Crystal record: Sc2GeCl2 (R-3m)

Sc2GeCl2 was built from Y2GeCl2 (R-3m; itself a constructed crystal) by replacing Y by Sc.

The geometry is from r2SCAN+D3(BJ) (VASP, 500 eV cutoff) under symmetry constraints. Values from rev-vdW-DF2 (VASP) and vdW-DF3-opt2 (Quantum ESPRESSO) follow a separate relaxation.

Computing times, on virtual CPUs of a shared AMD EPYC server
Method | k-points | One run
r2SCAN+D3(BJ) (VASP) | 11×11×11 | not given
rev-vdW-DF2 (VASP) | 11×11×11 | not given
vdW-DF3-opt2 (Quantum ESPRESSO) | 11×11×11 | 2.4 min on 8 CPUs
r2SCAN (VASP) | 11×11×11 | not given
HSE06+D3(BJ) (VASP) | 10×10×10 | not given
One run is the wall time to compute the 5-atom cell from scratch, at fixed geometry with those k-points, plus any analysis of its bands, orbitals and charges, which differs between methods. HSE06+D3(BJ) (VASP) takes its exact exchange from every second k-point along each axis.

vdW-DF3-opt2 is a nonlocal van der Waals functional of the third generation, whose exchange and kernel were fitted together to molecular dimers. The density of states is a broadened average over interpolated bands, and can be 20% or more from the value at the Fermi level itself.

The crystal is trigonal (R-3m). Its primitive cell in POSCAR format:
Sc2GeCl2
1.0
-1.8835 3.2623 0
1.8835 3.2623 0
1.8835 -1.0874 -9.0542
Cl Ge Sc
2 1 2
Direct
0.5587 0.2207 0.338
0.4413 0.7793 0.662
0 0 0
0.2188 0.3906 0.8282
0.7812 0.6094 0.1718

Property | Method and value
Formation energy (eV/atom) | r2SCAN+D3(BJ) gives −1.792, rev-vdW-DF2 gives −1.659, vdW-DF3-opt2 gives −1.693
Volume per atom (Å³) | r2SCAN+D3(BJ) gives 22.25, rev-vdW-DF2 gives 22.11, vdW-DF3-opt2 gives 21.87
Density of states at E_F (states/eV per atom) | r2SCAN+D3(BJ) gives 0.15, rev-vdW-DF2 gives 0.25, vdW-DF3-opt2 gives 0.25

It has no band gap in r2SCAN+D3(BJ), and the states at the Fermi level are mainly Sc d.